Hexagonal Na4SrCO from first principles

Na4SrCO was modelled from Na4SrCS (P-6m2; itself a randomly generated crystal) by replacing S by O.

Method
The geometry is from r2SCAN (VASP, 520 eV cutoff) under symmetry constraints. Values from PBEsol (VASP) and the machine-learned potential MACE-MPA-0 follow a separate relaxation.

Computing times, on virtual CPUs of a shared Intel Xeon server
Method | k-points | One run
r2SCAN (VASP) | 9×9×4 | 3.4 min on 1 CPU
PBEsol (VASP) | 9×9×4 | 69 s on 1 CPU
r2SCAN+rVV10 (VASP) | 9×9×4 | 4.5 min on 1 CPU
MACE-MPA-0 | n/a | under 1 s on 1 CPU
One run is the wall time to compute the 7-atom cell from scratch, at fixed geometry with those k-points, plus any analysis of its bands, orbitals and charges, which differs between methods.

A machine-learned potential finds that this structure, once disturbed, distorts and gains at least 223 meV per atom. The formation energy's elemental references include diamond-cubic C. The density of states is a broadened average over interpolated bands, and can be 20% or more from the value at the Fermi level itself.

Structure
The crystal is hexagonal (P-6m2). Its primitive cell in extended XYZ format, in Å:
7
Lattice="4.6691 0 0 -2.3346 4.0436 0 0 0 7.7187" pbc="T T T"
C 2.335 1.348 3.859
Na 2.335 1.348 6.492
Na 0 2.696 5.525
Na 0 2.696 2.193
Na 2.335 1.348 1.227
O 0 2.696 0
Sr 0 0 3.859

Properties
Formation energy (eV/atom): r2SCAN gives 0.046, PBEsol gives 0.132, MACE-MPA-0 gives 0.095
Volume per atom (Å³): r2SCAN gives 20.82, PBEsol gives 20.71, MACE-MPA-0 gives 21.99
Density of states at E_F (states/eV per atom): r2SCAN gives 0.26, PBEsol gives 0.30

It has no band gap in r2SCAN, and the states at the Fermi level are mainly C p.

Stability
At 0 K, MACE-MPA-0 finds it unstable, with imaginary vibration at the zone centre (down to 104i cm⁻¹). In r2SCAN it is unstable against its elements.